Relaxed structures from a DFT study of an interstitial O2 molecule in amorphous InGaZnO4 of low density (4.75 g/cm³)

They can include metastable forms and reference structures, such as a clean host or a free molecule. Learned potentials proposed many of the starting structures, and made any amorphous part.

A periodic cell (Ga24In24O98Zn24, charge -2), relaxed in HSE06:
170
Lattice="13.7055 0 0 0 13.7055 0 0 0 13.7055" pbc="T T T"
In 6.886 1.531 0.093
O 7.559 8.277 0.202
Zn 12.028 11.412 0.173
O 2.143 12.754 0.185
Ga 7.649 6.458 0.339
Ga 3.204 8.345 0.34
Zn 1.028 10.939 0.337
O 13.084 1.224 0.434
O 4.938 8.025 0.683
Ga 10.444 7.463 0.8
In 3.988 11.505 0.83
O 6.323 5.315 0.928
O 11.854 6.257 0.91
O 10.238 11.287 0.905
O 8.389 0.438 0.969
In 0.169 6.828 0.966
O 5.9 10.682 1.047
Zn 3.649 2.105 1.132
O 2.539 9.957 1.116
In 10.336 4.391 1.201
O 9.211 6.119 1.186
O 2.248 7.077 1.219
O 5.498 2.387 1.288
O 13.445 12.011 1.506
In 0.85 0.199 1.56
Ga 6.458 8.994 1.597
O 8.665 3.107 1.786
Zn 12.234 2.16 1.871
Zn 5.037 6.497 1.909
O 13.643 8.675 1.973
Zn 6.726 3.782 2.075
O 2.162 1.737 2.185
O 10.668 8.516 2.219
Ga 9.033 1.418 2.458
O 11.683 3.826 2.611
O 0.669 5.534 2.583
In 9.877 10.368 2.637
O 10.756 0.978 2.744
O 7.877 9.757 2.672
O 3.964 12.3 2.723
Zn 1.669 9.085 2.823
O 3.867 5.326 2.871
Ga 2.321 6.255 2.952
O 5.988 7.819 3.061
Ga 12.273 8.547 3.181
O 13.245 1.466 3.396
In 13.34 11.706 3.586
O 1.23 13.294 3.594
O 11.828 10.247 3.819
O 6.41 3.957 3.914
In 12.951 4.929 3.928
O 1.399 10.637 3.94
Ga 2.552 12.052 3.876
O 8.148 1 4.024
O 2.435 7.76 3.991
In 1.448 1.778 4.124
Zn 5.141 12.842 4.22
Ga 11.78 0.824 4.31
O 12.536 7.179 4.299
Ga 7.588 10.304 4.371
O 9.254 11.233 4.448
Zn 4.844 4.873 4.469
O 5.371 0.975 4.762
O 0.847 3.69 4.818
O 6.66 11.842 4.803
O 12.101 12.794 4.804
Ga 5.802 7.941 4.882
In 6.917 2.428 5.091
In 8.266 13.077 5.271
O 3.429 12.559 5.371
O 11.688 5.054 5.508
Zn 10.961 11.312 5.546
O 7.189 9.025 5.577
O 5.617 6.303 5.691
O 4.57 9.046 5.682
O 11.336 1.729 5.847
O 2.597 1.925 5.932
O 3.521 4.676 5.93
In 2.625 8.424 6.035
In 10.429 3.631 6.103
Ga 4.352 1.33 6.222
Ga 1.999 3.733 6.249
O 8.521 2.861 6.35
In 12.493 7.326 6.356
O 0.839 7.51 6.547
O 9.861 12.726 6.563
O 5.566 2.656 6.832
Zn 5.992 10.01 6.827
Ga 4.453 5.848 7.04
O 11.164 8.886 6.965
Ga 3.132 11.763 6.992
O 2.124 10.186 7.067
O 11.669 10.252 7.085
Zn 11.026 0.469 7.294
O 7.305 13.603 7.251
O 4.827 11.341 7.503
O 3.273 7.077 7.642
O 4.399 0.241 7.695
Zn 7.923 1.673 7.862
O 1.298 4.228 7.852
O 10.5 4.594 7.978
Zn 8.703 12.203 8.01
Ga 5.878 12.688 8.1
In 1.313 6.337 8.212
O 12.881 6.404 8.187
O 7.276 10.924 8.181
O 2.034 12.536 8.28
O 9.736 1.328 8.555
Ga 5.394 3.162 8.593
O 5.04 4.986 8.591
O 11.834 13.234 8.796
In 2.727 0.707 8.905
Zn 9.955 3.143 8.971
In 1.56 10.53 9.043
In 11.458 11.162 9.027
O 0.814 1.405 9.133
Zn 0.258 3.194 9.133
Ga 11.702 5.424 9.108
O 6.981 2.587 9.378
O 3.961 2.402 9.485
O 9.552 11.842 9.71
Zn 13.521 13.545 9.754
Zn 7.939 10.325 9.896
O 13.472 11.396 9.861
O 12.505 4.027 10.045
O 3.39 10.612 9.99
O 5.912 12.798 9.953
O 2.089 6.105 10.142
Zn 10.251 0.188 10.15
O 0.766 8.937 10.248
In 4.085 5.732 10.319
O 8.725 8.592 10.42
O 11.111 6.506 10.492
O 11.519 9.598 10.496
O 9.491 3.59 10.711
O 5.189 7.412 10.749
Zn 4.197 12.176 10.796
O 3.171 0.112 10.922
Ga 10.416 8.189 10.917
Ga 8.017 2.605 10.958
O 8.487 0.787 11.148
Ga 13.237 9.976 11.114
O 11.588 1.291 11.171
In 4.313 9.283 11.178
O 6.436 9.803 11.256
Ga 6.989 13.441 11.252
Zn 11.26 3.136 11.412
Zn 1.368 7.433 11.373
In 4.286 2.108 11.514
In 7.12 7.86 11.544
O 4.597 4.212 11.659
O 0.369 13.69 11.745
O 5.755 0.737 12.248
O 7.495 6.011 12.258
O 2.826 8.379 12.29
Ga 2.063 0.21 12.4
In 11.881 5.973 12.383
O 7.696 12.189 12.421
Ga 12.493 0.513 12.541
O 7.265 3.085 12.537
O 4.431 11.235 12.513
O 0.086 6.678 12.605
Zn 6.137 4.659 12.67
O 10.61 7.771 12.724
O 11.27 12.855 12.764
O 13.338 10.385 12.869
Zn 6.394 10.852 12.909
O 2.912 1.755 13.036
O 11.243 4.117 13.052
In 9.354 12.743 13.47
